Relaxed point defects in NaCaLa4As6Pt6 (R-3)

Each is one defect in a periodic cell, named by the atoms that it adds and removes. Nearby atoms may have rearranged, and its site needn't be the most stable one. Unless it was free, the lattice is the bulk crystal's, which may come from another functional.

One La vacancy (As18Ca3La11Na3Pt18), relaxed in r2SCAN:
53
Lattice="0 4.2916 -8.3751 0 -8.5832 -8.3751 -11.1499 2.1458 8.3751" pbc="T T T"
La -0.011 -4.294 -12.582
La -3.696 -2.169 -12.542
As -1.227 -6.441 -10.465
As -4.939 -4.283 -10.467
Pt -2.464 -4.298 -10.533
Pt -6.222 -2.154 -10.493
Pt -2.474 -0.016 -10.534
As -1.239 -2.166 -10.426
Na 0 -8.558 -8.392
La -3.652 -6.408 -8.413
Na -3.696 -2.165 -8.388
La 0.001 -0.074 -8.401
La -7.432 -4.293 -8.349
As -2.455 4.254 -6.36
As -2.43 -4.263 -6.321
As -6.193 -2.164 -6.301
As -9.974 0.016 -6.344
Pt -4.987 0.006 -6.277
As -2.514 -0.012 -6.346
Pt -1.231 2.106 -6.271
As -6.182 2.171 -6.322
Pt -1.28 -6.438 -6.243
Pt -4.918 -4.306 -6.246
Pt -8.682 -2.109 -6.244
Pt -1.215 -2.127 -6.241
Ca -7.452 -4.301 -4.197
La -3.7 -2.148 -4.24
La -7.462 0.018 -4.163
La 0.001 -0.007 -4.166
Ca -3.709 2.153 -4.211
Pt -9.909 -4.286 -2.162
Pt -6.205 -2.155 -2.153
Pt -9.921 -0.009 -2.157
Pt -2.472 0 -2.158
As -8.694 -6.442 -2.078
As -4.967 -4.313 -2.093
As -1.219 -2.158 -2.07
As -8.682 -2.14 -2.097
As -4.961 0.009 -2.098
Pt -6.182 2.162 -2.118
Pt -9.896 4.262 -2.124
As -8.661 2.118 -2.033
La -7.504 -4.263 -0.036
La -3.718 -2.155 -0.013
Na -7.46 -0.029 -0.005
As -9.901 4.3 2.04
Pt -8.667 -2.191 2.136
As -9.906 -0.066 2.074
Pt -4.931 0.016 2.101
Pt -8.701 2.112 2.142
As -6.21 2.146 2.071
La -7.432 -0.021 4.148
Ca -11.14 -2.165 4.159
